Relaxed structures from a DFT study of these cases:
- interstitial O in Ti5Si3 (P63/mcm)
- a neutral Si vacancy in Ti5Si3 (P63/mcm)
- O trapped at a vacancy of Si in Ti5Si3 (P63/mcm); O next to 3 Ti
- a neutral Ti vacancy in Ti5Si3 (P63/mcm); the lowest of the inequivalent Ti sites
- O trapped at a vacancy of Ti in Ti5Si3 (P63/mcm); the lowest of the inequivalent Ti sites, O next to 5 Ti
- O migration by the interstitial mechanism in Ti5Si3 (P63/mcm)

They can include metastable forms, forms that only their symmetry keeps from distorting, and reference structures, such as a clean host or a free molecule. Many lattices were held, and may come from another functional. Learned potentials proposed many of the starting structures, and made any amorphous part.

A perfect crystal (Ti5Si3), loosely relaxed in PBEsol with the lattice free:
{"group": "P6_3/mcm", "cell": {"a": 7.406, "c": 5.069}, "sites": [["Si", "6g", 0, 0.3925, 0.75], ["Ti", "4d", "1/3", "2/3", 0], ["Ti", "6g", 0, 0.2496, 0.25]]}

A perfect crystal (Ti5Si3), loosely relaxed in RPBE with the lattice free:
{"group": "P6_3/mcm", "cell": {"a": 7.518, "c": 5.17}, "sites": [["Si", "6g", 0, 0.3919, 0.75], ["Ti", "4d", "1/3", "2/3", 0], ["Ti", "6g", 0, 0.2507, 0.25]]}

A perfect crystal (Ti5Si3), loosely relaxed in r2SCAN+rVV10 with the lattice free:
{"group": "P6_3/mcm", "cell": {"a": 7.439, "c": 5.105}, "sites": [["Si", "6g", 0, 0.392, 0.75], ["Ti", "4d", "1/3", "2/3", 0], ["Ti", "6g", 0, 0.2501, 0.25]]}

A perfect crystal (Ti5Si3), loosely relaxed in r2SCAN with the lattice free:
{"group": "P6_3/mcm", "cell": {"a": 7.449, "c": 5.113}, "sites": [["Si", "6g", 0, 0.3919, 0.75], ["Ti", "4d", "1/3", "2/3", 0], ["Ti", "6g", 0, 0.2503, 0.25]]}

A supercell (1 O, 54 Si and 90 Ti atoms), relaxed in r2SCAN:
145
Lattice="11.1739 -6.4512 0 0 -12.9025 0 0 0 -15.3383" pbc="T T T"
Ti 10.245 -17.744 -14.054
Si 8.912 -15.436 -14.087
Ti 6.525 -14.505 -14.067
Ti 1.861 -12.903 -14.054
Si 4.526 -12.902 -14.088
Ti 9.3 -12.903 -14.067
Ti 6.525 -11.301 -14.067
Si 1.466 -10.363 -14.058
Si 8.911 -10.37 -14.088
Ti 10.244 -8.063 -14.054
Ti 2.822 -8.015 -14.092
Ti 5.53 -6.452 -14.093
Si 8.242 -6.451 -14.058
Ti 2.823 -4.889 -14.093
Si 1.467 -2.54 -14.058
Si 5.206 -9.017 -14.022
Si 0.763 -6.451 -14.021
Si 5.205 -3.887 -14.021
Ti 7.465 -17.202 -12.78
Ti 11.165 -15.066 -12.78
Ti 3.718 -15.037 -12.78
Ti 3.718 -10.768 -12.78
Ti 11.163 -10.738 -12.78
Ti 7.466 -8.603 -12.78
Si 9.716 -16.828 -11.49
Si 5.989 -15.433 -11.518
Ti 8.38 -14.515 -11.513
Si 2.915 -12.903 -11.49
Ti 5.585 -12.902 -11.513
Si 10.371 -12.903 -11.518
Ti 0.931 -11.288 -11.501
Ti 8.381 -11.288 -11.513
Si 5.987 -10.37 -11.518
Si 2.266 -8.978 -11.524
Si 9.717 -8.976 -11.49
Ti 4.654 -8.061 -11.506
Ti 1.863 -6.451 -11.506
Si 6.641 -6.452 -11.524
Ti 9.31 -6.451 -11.501
Ti 4.655 -4.839 -11.506
Si 2.265 -3.923 -11.524
Ti 0.931 -1.612 -11.502
Ti 3.724 -10.748 -10.227
Ti 0.004 -8.599 -10.227
Ti 7.446 -8.599 -10.227
Ti 0.003 -4.304 -10.227
Ti 7.445 -4.303 -10.227
Ti 3.725 -2.155 -10.227
Si 8.909 -15.432 -8.954
Ti 6.517 -14.518 -8.951
Si 4.531 -12.902 -8.954
Ti 9.314 -12.903 -8.951
Ti 6.518 -11.289 -8.95
Si 8.908 -10.375 -8.954
Ti 10.242 -17.74 -8.942
Ti 1.865 -12.903 -8.941
Si 1.458 -10.376 -8.947
Si 5.183 -8.978 -8.947
Ti 2.792 -8.067 -8.949
Ti 10.242 -8.066 -8.941
Si 0.809 -6.451 -8.947
Ti 5.59 -6.452 -8.949
Si 8.256 -6.451 -8.947
Ti 2.793 -4.838 -8.949
Si 5.182 -3.926 -8.947
Si 1.46 -2.529 -8.947
Ti 3.724 -10.752 -7.67
Ti 0 -8.601 -7.67
Ti 7.45 -8.602 -7.67
Ti -0.001 -4.301 -7.67
Ti 7.449 -4.301 -7.67
Ti 3.725 -2.15 -7.67
Si 9.714 -16.825 -6.386
Si 5.991 -15.43 -6.393
Ti 8.381 -14.516 -6.398
Si 2.919 -12.903 -6.386
Ti 5.585 -12.902 -6.398
Si 10.367 -12.903 -6.393
Ti 0.932 -11.287 -6.389
Ti 8.381 -11.287 -6.398
Si 5.989 -10.374 -6.393
Si 2.267 -8.976 -6.392
Si 9.715 -8.979 -6.386
Ti 4.656 -8.065 -6.391
Ti 1.859 -6.451 -6.391
Si 6.64 -6.452 -6.392
Ti 9.309 -6.451 -6.389
Ti 4.657 -4.836 -6.391
Si 2.266 -3.925 -6.393
Ti 0.931 -1.613 -6.389
Ti 3.724 -10.748 -5.112
Ti 0.004 -8.6 -5.112
Ti 7.446 -8.599 -5.112
Ti 0.004 -4.303 -5.112
Ti 7.445 -4.303 -5.112
Ti 3.725 -2.155 -5.112
Ti 10.243 -17.741 -3.827
Si 8.908 -15.428 -3.849
Ti 6.518 -14.517 -3.838
Ti 1.864 -12.903 -3.826
Si 4.535 -12.902 -3.849
Ti 9.313 -12.903 -3.838
Ti 6.519 -11.291 -3.837
Si 1.461 -10.372 -3.821
Si 8.906 -10.378 -3.849
Si 5.184 -8.979 -3.816
Ti 2.794 -8.063 -3.834
Ti 10.242 -8.066 -3.826
Si 0.808 -6.451 -3.816
Ti 5.586 -6.452 -3.834
Si 8.252 -6.451 -3.821
Ti 2.795 -4.841 -3.834
Si 5.183 -3.925 -3.816
Si 1.462 -2.532 -3.822
Ti 7.459 -17.19 -2.559
Ti 11.158 -15.054 -2.559
Ti 3.731 -15.038 -2.559
Ti 3.731 -10.768 -2.559
Ti 11.157 -10.751 -2.559
Ti 7.46 -8.616 -2.559
Si 9.711 -16.82 -1.252
Si 5.984 -15.442 -1.282
Ti 8.379 -14.512 -1.285
Si 2.924 -12.903 -1.252
Ti 5.589 -12.902 -1.286
Si 10.381 -12.903 -1.281
Ti 0.925 -11.3 -1.272
Ti 8.379 -11.291 -1.286
Si 5.983 -10.362 -1.282
Si 2.244 -9.016 -1.319
Si 9.713 -8.983 -1.252
Si 6.686 -6.452 -1.319
Ti 9.324 -6.451 -1.272
Si 2.243 -3.886 -1.318
Ti 0.925 -1.602 -1.272
Ti 4.627 -8.014 -1.246
Ti 1.92 -6.451 -1.247
Ti 4.627 -4.888 -1.247
Ti 3.725 -10.725 -0.001
Ti 0.024 -8.588 -0.001
Ti 7.425 -8.588 -0.001
O 3.724 -6.452 -0.001
Ti 0.024 -4.315 0
Ti 7.425 -4.315 -0.001
Ti 3.725 -2.178 0

A supercell (53 Si and 90 Ti atoms), relaxed in r2SCAN:
143
Lattice="11.1739 -6.4512 0 0 -12.9025 0 0 0 -15.3383" pbc="T T T"
Ti 10.243 -17.742 -14.063
Si 8.907 -15.427 -14.063
Ti 6.509 -14.531 -14.065
Ti 1.855 -12.889 -14.057
Si 4.523 -12.919 -14.087
Ti 9.33 -12.902 -14.065
Ti 6.527 -11.306 -14.067
Si 1.457 -10.368 -14.062
Si 8.927 -10.377 -14.087
Si 5.19 -8.99 -14.062
Ti 2.803 -8.065 -14.058
Ti 10.234 -8.05 -14.056
Ti 5.583 -6.46 -14.059
Si 0.826 -6.443 -14.08
Si 8.25 -6.445 -14.062
Si 5.167 -3.936 -14.08
Ti 2.796 -4.842 -13.981
Si 1.449 -2.511 -14.041
Ti 3.724 -10.76 -12.787
Ti 0 -8.593 -12.785
Ti 7.456 -8.605 -12.787
Ti 0.002 -4.306 -12.787
Ti 7.442 -4.296 -12.785
Ti 3.727 -2.154 -12.788
Si 9.712 -16.822 -11.508
Si 5.991 -15.428 -11.502
Ti 8.378 -14.511 -11.505
Si 2.915 -12.904 -11.503
Ti 5.582 -12.903 -11.516
Si 10.365 -12.902 -11.502
Ti 0.93 -11.287 -11.507
Ti 8.383 -11.286 -11.516
Si 5.99 -10.375 -11.512
Si 2.266 -8.98 -11.507
Si 9.717 -8.976 -11.503
Ti 4.655 -8.063 -11.509
Ti 1.858 -6.451 -11.509
Si 6.643 -6.452 -11.507
Ti 9.31 -6.449 -11.507
Ti 4.658 -4.834 -11.509
Si 2.263 -3.92 -11.477
Ti 0.932 -1.615 -11.504
Ti 7.449 -17.202 -10.226
Ti 11.172 -15.052 -10.226
Ti 3.728 -15.048 -10.226
Ti 3.726 -10.752 -10.228
Ti 11.168 -10.753 -10.226
Ti 7.449 -8.603 -10.228
Ti 10.242 -17.739 -8.946
Si 8.908 -15.429 -8.948
Ti 6.517 -14.515 -8.946
Ti 1.863 -12.902 -8.946
Si 4.532 -12.9 -8.948
Ti 9.312 -12.901 -8.946
Ti 6.517 -11.288 -8.946
Si 1.459 -10.374 -8.948
Si 8.905 -10.375 -8.948
Si 5.183 -8.978 -8.948
Ti 2.792 -8.065 -8.946
Ti 10.242 -8.065 -8.946
Si 8.255 -6.451 -8.948
Si 0.804 -6.45 -8.948
Ti 5.588 -6.45 -8.946
Ti 2.795 -4.841 -8.946
Si 5.184 -3.921 -8.948
Si 1.46 -2.529 -8.948
Ti 7.449 -17.202 -7.669
Ti 11.172 -15.052 -7.669
Ti 3.728 -15.048 -7.669
Ti 3.726 -10.752 -7.667
Ti 11.168 -10.753 -7.669
Ti 7.449 -8.603 -7.667
Si 9.712 -16.822 -6.386
Si 5.991 -15.428 -6.392
Ti 8.378 -14.511 -6.392
Si 2.915 -12.904 -6.392
Ti 5.582 -12.903 -6.382
Si 10.366 -12.902 -6.392
Ti 0.93 -11.287 -6.39
Ti 8.383 -11.286 -6.382
Si 5.99 -10.375 -6.381
Si 2.266 -8.98 -6.388
Si 9.717 -8.976 -6.392
Ti 4.655 -8.063 -6.388
Ti 1.858 -6.451 -6.387
Si 6.644 -6.452 -6.388
Ti 9.31 -6.449 -6.389
Ti 4.658 -4.834 -6.388
Si 2.263 -3.92 -6.416
Ti 0.932 -1.615 -6.393
Ti 3.724 -10.76 -5.108
Ti 0 -8.593 -5.109
Ti 7.456 -8.605 -5.108
Ti 0.002 -4.305 -5.107
Ti 7.442 -4.297 -5.109
Ti 3.728 -2.154 -5.107
Ti 2.795 -4.841 -3.911
Si 1.449 -2.51 -3.854
Ti 10.243 -17.742 -3.832
Si 8.907 -15.427 -3.832
Ti 6.509 -14.531 -3.83
Ti 1.854 -12.888 -3.841
Si 4.524 -12.919 -3.808
Ti 9.329 -12.902 -3.831
Ti 6.527 -11.306 -3.828
Si 1.457 -10.367 -3.833
Si 8.926 -10.377 -3.808
Si 5.19 -8.99 -3.833
Ti 2.803 -8.064 -3.839
Ti 10.234 -8.05 -3.841
Ti 5.582 -6.46 -3.839
Si 0.826 -6.443 -3.814
Si 8.25 -6.445 -3.833
Si 5.167 -3.937 -3.814
Ti 3.72 -10.755 -2.553
Ti 0 -8.592 -2.556
Ti 7.454 -8.6 -2.553
Ti 0.08 -4.276 -2.553
Ti 7.441 -4.296 -2.556
Ti 3.663 -2.209 -2.553
Si 9.712 -16.822 -1.278
Si 5.952 -15.444 -1.278
Ti 8.37 -14.498 -1.277
Si 2.921 -12.92 -1.279
Ti 5.582 -12.908 -1.277
Si 10.399 -12.877 -1.279
Ti 0.933 -11.29 -1.277
Ti 8.388 -11.288 -1.277
Si 5.992 -10.38 -1.278
Si 2.264 -8.966 -1.279
Si 9.729 -8.99 -1.279
Ti 4.663 -8.076 -1.277
Ti 9.311 -6.454 -1.277
Ti 1.897 -6.42 -1.276
Si 6.633 -6.444 -1.279
Ti 4.611 -4.853 -1.277
Ti 0.908 -1.573 -1.277
Ti 3.72 -10.755 -0.004
Ti 0.001 -8.592 -0.001
Ti 7.454 -8.6 -0.004
Ti 0.082 -4.277 -0.004
Ti 7.44 -4.296 -0.001
Ti 3.662 -2.208 -0.004

A supercell (1 O, 53 Si and 90 Ti atoms), relaxed in r2SCAN:
144
Lattice="11.1739 -6.4512 0 0 -12.9025 0 0 0 -15.3383" pbc="T T T"
Ti 7.457 -17.198 -15.336
Ti 11.167 -15.056 -15.336
Ti 10.247 -17.747 -14.068
Si 8.909 -15.429 -14.057
Ti 6.519 -14.519 -14.069
Ti 1.863 -12.888 -14.06
Si 4.519 -12.926 -14.111
Ti 9.316 -12.904 -14.069
Ti 6.531 -11.31 -14.078
Si 1.46 -10.37 -14.06
Si 8.936 -10.376 -14.111
Si 5.192 -8.991 -14.051
Ti 10.231 -8.057 -14.06
Si 8.252 -6.449 -14.06
Ti 2.823 -4.888 -14.06
Ti 2.803 -8.077 -14.042
Si 0.804 -6.47 -14.046
Ti 5.595 -6.465 -14.043
Si 5.203 -3.931 -14.047
Si 1.438 -2.488 -14.022
Ti 3.728 -10.768 -12.788
Ti 0.002 -8.604 -12.781
Ti 7.463 -8.612 -12.788
Ti 0.013 -4.307 -12.814
Ti 7.452 -4.302 -12.781
Ti 3.725 -2.164 -12.814
Si 9.715 -16.826 -11.505
Si 5.987 -15.432 -11.511
Ti 8.379 -14.51 -11.509
Si 2.918 -12.911 -11.507
Ti 5.582 -12.908 -11.527
Si 10.372 -12.9 -11.512
Ti 0.932 -11.293 -11.506
Ti 8.389 -11.287 -11.527
Si 5.994 -10.381 -11.521
Si 2.269 -8.988 -11.498
Si 9.724 -8.981 -11.506
Ti 4.66 -8.069 -11.5
Ti 1.866 -6.461 -11.484
Si 6.65 -6.458 -11.498
Ti 9.315 -6.453 -11.506
Ti 4.664 -4.845 -11.484
Si 2.269 -3.928 -11.513
Ti 0.936 -1.619 -11.501
Ti 7.449 -17.201 -10.225
Ti 3.73 -10.757 -10.231
Ti -0.001 -8.599 -10.225
Ti 7.452 -8.608 -10.231
Ti 0.005 -4.303 -10.234
Ti 3.725 -2.154 -10.234
Ti 6.516 -14.517 -8.951
Si 4.532 -12.902 -8.96
Ti 9.315 -12.901 -8.951
Ti 6.52 -11.291 -8.957
Si 1.459 -10.374 -8.954
Si 8.908 -10.375 -8.96
Si 8.256 -6.45 -8.954
Ti 2.795 -4.84 -8.958
Ti 10.241 -17.737 -8.942
Si 8.908 -15.428 -8.947
Ti 1.863 -12.902 -8.948
Si 5.186 -8.98 -8.945
Ti 2.793 -8.065 -8.944
Ti 10.243 -8.064 -8.948
Si 0.805 -6.449 -8.943
Ti 5.589 -6.45 -8.944
Si 5.183 -3.921 -8.943
Si 1.461 -2.529 -8.946
Ti 7.451 -17.201 -7.667
Ti 3.728 -15.04 -7.673
Ti 3.721 -10.752 -7.672
Ti 11.162 -10.748 -7.673
Ti -0.001 -8.601 -7.667
Ti 7.452 -8.598 -7.672
Si 9.71 -16.816 -6.377
Si 5.989 -15.422 -6.398
Ti 8.377 -14.507 -6.392
Si 2.913 -12.899 -6.389
Ti 5.58 -12.897 -6.398
Si 10.363 -12.896 -6.398
Ti 0.928 -11.282 -6.393
Ti 8.381 -11.28 -6.397
Si 5.988 -10.37 -6.4
Si 2.264 -8.973 -6.383
Si 9.716 -8.971 -6.389
Ti 4.653 -8.058 -6.39
Ti 1.86 -6.443 -6.383
Si 6.64 -6.447 -6.383
Ti 9.307 -6.444 -6.393
Ti 4.651 -4.831 -6.383
Si 2.263 -3.917 -6.445
Ti 0.934 -1.615 -6.385
Ti 7.43 -17.191 -5.106
Ti 3.726 -10.745 -5.114
Ti 0 -8.578 -5.106
Ti 7.444 -8.599 -5.114
Ti 0.009 -4.298 -5.113
Ti 3.719 -2.156 -5.113
Ti 2.776 -4.807 -3.971
Ti 10.243 -17.74 -3.827
Si 8.906 -15.424 -3.832
Ti 6.511 -14.518 -3.838
Ti 1.854 -12.878 -3.845
Si 4.529 -12.898 -3.846
Ti 9.319 -12.897 -3.838
Ti 6.52 -11.292 -3.845
Si 1.459 -10.357 -3.84
Si 8.908 -10.37 -3.846
Si 5.183 -8.976 -3.827
Ti 2.8 -8.052 -3.822
Ti 10.228 -8.044 -3.844
Si 0.82 -6.431 -3.776
Ti 5.574 -6.45 -3.822
Si 8.242 -6.442 -3.84
Si 5.161 -3.924 -3.776
Si 1.446 -2.502 -3.797
Ti 7.448 -17.199 -2.553
Ti 3.683 -15.025 -2.578
Ti 11.173 -15.049 -2.553
Ti 3.719 -10.754 -2.557
Ti 11.173 -10.7 -2.578
Ti 7.455 -8.597 -2.557
Si 9.713 -16.822 -1.28
Si 5.949 -15.453 -1.282
Ti 8.373 -14.5 -1.27
Si 2.922 -12.906 -1.256
Ti 5.578 -12.913 -1.297
Si 10.41 -12.878 -1.282
Ti 0.935 -11.279 -1.277
Ti 8.396 -11.287 -1.297
Si 5.994 -10.381 -1.293
Si 2.265 -8.967 -1.27
Si 9.717 -8.983 -1.256
Ti 4.666 -8.079 -1.269
Si 6.634 -6.444 -1.27
Ti 9.302 -6.449 -1.277
Ti 0.857 -1.483 -1.298
Ti 1.892 -6.412 -1.221
Ti 4.61 -4.844 -1.222
O 2.705 -4.685 -0.723
Ti 3.729 -10.745 -0.004
Ti 7.443 -8.601 -0.004
Ti 0.129 -4.268 -0.036
Ti 3.633 -2.244 -0.036

A supercell (54 Si and 89 Ti atoms), relaxed in r2SCAN:
143
Lattice="11.1739 -6.4512 0 0 -12.9025 0 0 0 -15.3383" pbc="T T T"
Ti 10.25 -17.744 -14.059
Si 8.908 -15.434 -14.062
Ti 6.532 -14.501 -14.053
Ti 1.843 -12.896 -14.054
Si 4.515 -12.915 -14.106
Ti 9.306 -12.907 -14.059
Ti 6.509 -11.293 -14.063
Si 1.462 -10.373 -14.062
Si 8.905 -10.379 -14.062
Si 5.181 -8.975 -14.062
Ti 2.792 -8.056 -14.06
Ti 10.249 -8.071 -14.063
Si 8.261 -6.451 -14.062
Si 0.803 -6.449 -14.062
Ti 5.589 -6.442 -14.063
Ti 2.799 -4.86 -14.052
Si 5.18 -3.904 -14.104
Si 1.479 -2.534 -14.107
Ti 3.724 -2.15 -12.917
Ti 3.728 -10.757 -12.782
Ti 0 -8.601 -12.782
Ti 7.449 -8.601 -12.781
Ti 0.003 -4.294 -12.782
Ti 7.443 -4.301 -12.781
Si 9.712 -16.824 -11.504
Si 5.976 -15.42 -11.524
Ti 8.374 -14.511 -11.504
Si 2.917 -12.92 -11.525
Ti 5.577 -12.899 -11.517
Si 10.368 -12.901 -11.505
Ti 0.931 -11.296 -11.504
Ti 8.379 -11.292 -11.505
Si 5.989 -10.373 -11.501
Si 2.266 -8.98 -11.505
Si 9.714 -8.978 -11.501
Ti 4.653 -8.06 -11.505
Si 6.643 -6.452 -11.501
Ti 9.314 -6.45 -11.505
Ti 1.867 -6.447 -11.504
Ti 4.663 -4.832 -11.516
Si 2.28 -3.915 -11.524
Ti 0.932 -1.621 -11.517
Ti 7.441 -17.196 -10.229
Ti 3.722 -10.762 -10.23
Ti 0 -8.601 -10.225
Ti 7.449 -8.601 -10.226
Ti 0.009 -4.298 -10.229
Ti 3.725 -2.15 -10.241
Ti 6.514 -14.519 -8.953
Ti 1.868 -12.904 -8.953
Si 4.531 -12.909 -8.95
Si 8.912 -10.374 -8.95
Si 5.183 -8.984 -8.951
Si 8.252 -6.447 -8.95
Ti 2.792 -4.835 -8.953
Si 5.177 -3.92 -8.95
Si 1.466 -2.525 -8.95
Ti 10.239 -17.738 -8.946
Si 8.907 -15.429 -8.948
Ti 9.316 -12.901 -8.946
Ti 6.521 -11.294 -8.945
Si 1.457 -10.378 -8.948
Ti 2.792 -8.069 -8.946
Ti 10.244 -8.06 -8.946
Si 0.809 -6.45 -8.948
Ti 5.583 -6.452 -8.946
Ti 3.724 -10.759 -7.669
Ti 0 -8.601 -7.668
Ti 7.449 -8.602 -7.67
Ti 0.006 -4.297 -7.669
Ti 7.442 -4.297 -7.669
Ti 3.725 -2.15 -7.669
Si 9.709 -16.824 -6.388
Si 5.984 -15.426 -6.388
Ti 8.378 -14.51 -6.393
Si 2.917 -12.91 -6.388
Ti 5.581 -12.903 -6.385
Si 10.371 -12.899 -6.388
Ti 0.928 -11.292 -6.393
Ti 8.384 -11.286 -6.393
Si 5.99 -10.376 -6.39
Si 2.267 -8.983 -6.388
Si 9.717 -8.976 -6.391
Ti 4.656 -8.068 -6.393
Ti 1.866 -6.451 -6.392
Si 6.639 -6.451 -6.391
Ti 9.306 -6.449 -6.392
Ti 4.657 -4.833 -6.386
Si 2.271 -3.919 -6.388
Ti 0.934 -1.615 -6.386
Ti 3.726 -10.762 -5.109
Ti 0 -8.601 -5.112
Ti 7.449 -8.601 -5.113
Ti 0.007 -4.294 -5.109
Ti 7.439 -4.298 -5.109
Ti 3.725 -2.15 -5.098
Ti 10.244 -17.744 -3.834
Si 8.909 -15.431 -3.838
Ti 6.516 -14.525 -3.822
Ti 1.872 -12.899 -3.822
Si 4.532 -12.919 -3.814
Ti 9.309 -12.902 -3.834
Ti 6.518 -11.297 -3.834
Si 1.458 -10.375 -3.838
Si 8.91 -10.374 -3.834
Si 5.184 -8.982 -3.835
Ti 2.795 -8.062 -3.833
Ti 10.248 -8.061 -3.835
Si 0.806 -6.451 -3.837
Ti 5.582 -6.448 -3.835
Si 8.254 -6.45 -3.834
Ti 2.787 -4.833 -3.822
Si 5.168 -3.917 -3.814
Si 1.474 -2.519 -3.815
Ti 7.446 -17.197 -2.557
Ti 3.72 -10.757 -2.557
Ti 0 -8.601 -2.558
Ti 7.449 -8.601 -2.557
Ti 0.007 -4.301 -2.557
Ti 3.725 -2.151 -2.422
Si 9.717 -16.83 -1.277
Ti 8.373 -14.521 -1.275
Ti 5.606 -12.897 -1.285
Si 10.362 -12.902 -1.276
Ti 0.94 -11.292 -1.275
Ti 8.373 -11.292 -1.279
Si 5.986 -10.373 -1.277
Si 2.268 -8.974 -1.277
Si 9.715 -8.982 -1.276
Ti 4.656 -8.056 -1.279
Ti 9.317 -6.456 -1.279
Ti 1.86 -6.442 -1.275
Si 6.646 -6.449 -1.276
Ti 4.651 -4.858 -1.284
Ti 0.916 -1.598 -1.286
Si 5.971 -15.437 -1.232
Si 2.934 -12.916 -1.234
Si 2.269 -3.903 -1.231
Ti 3.724 -10.759 0
Ti -0.001 -8.601 -0.001
Ti 7.449 -8.601 0.001
Ti 0.006 -4.297 0
Ti 7.443 -4.297 0

A supercell (1 O, 54 Si and 89 Ti atoms), relaxed in r2SCAN:
144
Lattice="11.1739 -6.4512 0 0 -12.9025 0 0 0 -15.3383" pbc="T T T"
Ti 0.054 -4.241 -15.322
Ti 3.646 -2.167 -15.322
O 11.098 -19.223 -15.217
Ti 10.245 -17.744 -14.061
Si 8.902 -15.418 -14.055
Ti 6.507 -14.509 -14.051
Ti 1.741 -12.902 -14.11
Si 4.503 -12.907 -14.056
Ti 9.312 -12.889 -14.051
Ti 6.526 -11.303 -14.065
Si 8.927 -10.353 -14.056
Si 5.193 -8.995 -14.1
Ti 2.806 -8.053 -14.068
Ti 10.303 -7.959 -14.111
Ti 5.571 -6.456 -14.068
Si 0.807 -6.449 -14.094
Ti 2.798 -4.845 -14.082
Si 5.182 -3.923 -14.094
Si 1.482 -10.32 -14.026
Si 8.196 -6.443 -14.026
Si 1.478 -2.56 -13.903
Ti 7.431 -17.18 -12.777
Ti 3.764 -15.054 -12.77
Ti 11.163 -15.026 -12.777
Ti 3.737 -10.751 -12.786
Ti 11.156 -10.787 -12.77
Ti 7.442 -8.612 -12.786
Si 9.709 -16.817 -11.511
Si 5.994 -15.425 -11.476
Ti 8.376 -14.506 -11.499
Si 2.912 -12.9 -11.535
Ti 5.587 -12.901 -11.503
Si 10.361 -12.903 -11.476
Ti 0.924 -11.286 -11.507
Ti 8.379 -11.288 -11.503
Si 5.99 -10.375 -11.5
Si 2.263 -8.98 -11.519
Si 9.716 -8.972 -11.535
Ti 4.656 -8.065 -11.52
Ti 1.863 -6.446 -11.507
Si 6.646 -6.45 -11.519
Ti 9.312 -6.443 -11.507
Ti 4.651 -4.837 -11.507
Si 2.255 -3.906 -11.539
Ti 0.927 -1.605 -11.451
Ti 3.722 -10.755 -10.231
Ti 0.002 -8.604 -10.224
Ti 7.453 -8.601 -10.231
Ti 0 -4.293 -10.225
Ti 7.451 -4.304 -10.224
Ti 3.718 -2.146 -10.225
Ti 1.868 -12.9 -8.951
Si 5.184 -8.978 -8.956
Ti 10.239 -8.068 -8.951
Si 0.806 -6.45 -8.953
Si 5.183 -3.923 -8.953
Si 1.458 -2.524 -8.951
Ti 10.244 -17.744 -8.946
Si 8.911 -15.434 -8.946
Ti 6.521 -14.516 -8.941
Si 4.533 -12.9 -8.947
Ti 9.31 -12.905 -8.941
Ti 6.517 -11.287 -8.943
Si 1.461 -10.377 -8.949
Si 8.906 -10.376 -8.947
Ti 2.793 -8.064 -8.949
Ti 5.588 -6.451 -8.949
Si 8.256 -6.453 -8.949
Ti 2.795 -4.84 -8.95
Ti 3.728 -10.75 -7.67
Ti 0.002 -8.605 -7.669
Ti 7.447 -8.603 -7.67
Ti 0.003 -4.3 -7.677
Ti 7.451 -4.304 -7.669
Ti 3.723 -2.153 -7.677
Ti 0.928 -1.606 -6.452
Si 9.716 -16.828 -6.388
Si 5.997 -15.431 -6.401
Ti 8.382 -14.518 -6.385
Si 2.919 -12.902 -6.398
Ti 5.592 -12.903 -6.393
Si 10.366 -12.909 -6.401
Ti 0.932 -11.287 -6.393
Ti 8.379 -11.294 -6.393
Si 5.989 -10.374 -6.381
Si 2.267 -8.978 -6.389
Si 9.714 -8.979 -6.397
Ti 4.657 -8.067 -6.39
Si 6.642 -6.452 -6.388
Ti 9.309 -6.451 -6.393
Ti 1.864 -6.447 -6.401
Ti 4.651 -4.837 -6.401
Si 2.256 -3.907 -6.363
Ti 3.753 -15.047 -5.128
Ti 3.719 -10.756 -5.107
Ti 11.155 -10.774 -5.128
Ti 0 -8.601 -5.109
Ti 7.456 -8.598 -5.107
Ti 7.449 -4.3 -5.109
Si 1.468 -2.542 -3.972
Ti 1.836 -12.903 -3.87
Ti 10.257 -8.041 -3.87
Ti 10.241 -17.738 -3.836
Si 8.909 -15.431 -3.81
Ti 6.516 -14.516 -3.834
Si 4.522 -12.91 -3.829
Ti 9.314 -12.9 -3.834
Ti 6.523 -11.298 -3.818
Si 1.454 -10.374 -3.811
Si 8.92 -10.371 -3.829
Si 5.189 -8.987 -3.83
Ti 2.796 -8.071 -3.835
Ti 5.592 -6.457 -3.835
Si 0.816 -6.449 -3.837
Si 8.257 -6.446 -3.81
Ti 2.797 -4.845 -3.819
Si 5.178 -3.931 -3.837
Ti 3.72 -10.771 -2.553
Ti 0.006 -8.581 -2.556
Ti 7.468 -8.607 -2.553
Ti 0.059 -4.267 -2.576
Ti 7.429 -4.295 -2.556
Ti 3.666 -2.184 -2.576
Si 9.673 -16.754 -1.328
Si 5.957 -15.431 -1.258
Ti 8.353 -14.468 -1.269
Si 2.901 -12.956 -1.31
Ti 5.573 -12.899 -1.274
Si 10.385 -12.874 -1.257
Ti 8.384 -11.275 -1.274
Si 5.986 -10.368 -1.26
Si 2.252 -9.02 -1.277
Si 9.769 -8.99 -1.31
Ti 4.654 -8.061 -1.284
Ti 1.876 -6.489 -1.284
Si 6.686 -6.46 -1.277
Ti 4.682 -4.869 -1.284
Si 2.315 -4.01 -1.279
Ti 0.864 -11.356 -1.227
Ti 9.403 -6.426 -1.227
Ti 7.471 -17.203 0.001
Ti 11.163 -15.072 0.001
Ti 3.692 -10.793 -0.007
Ti 7.502 -8.594 -0.007
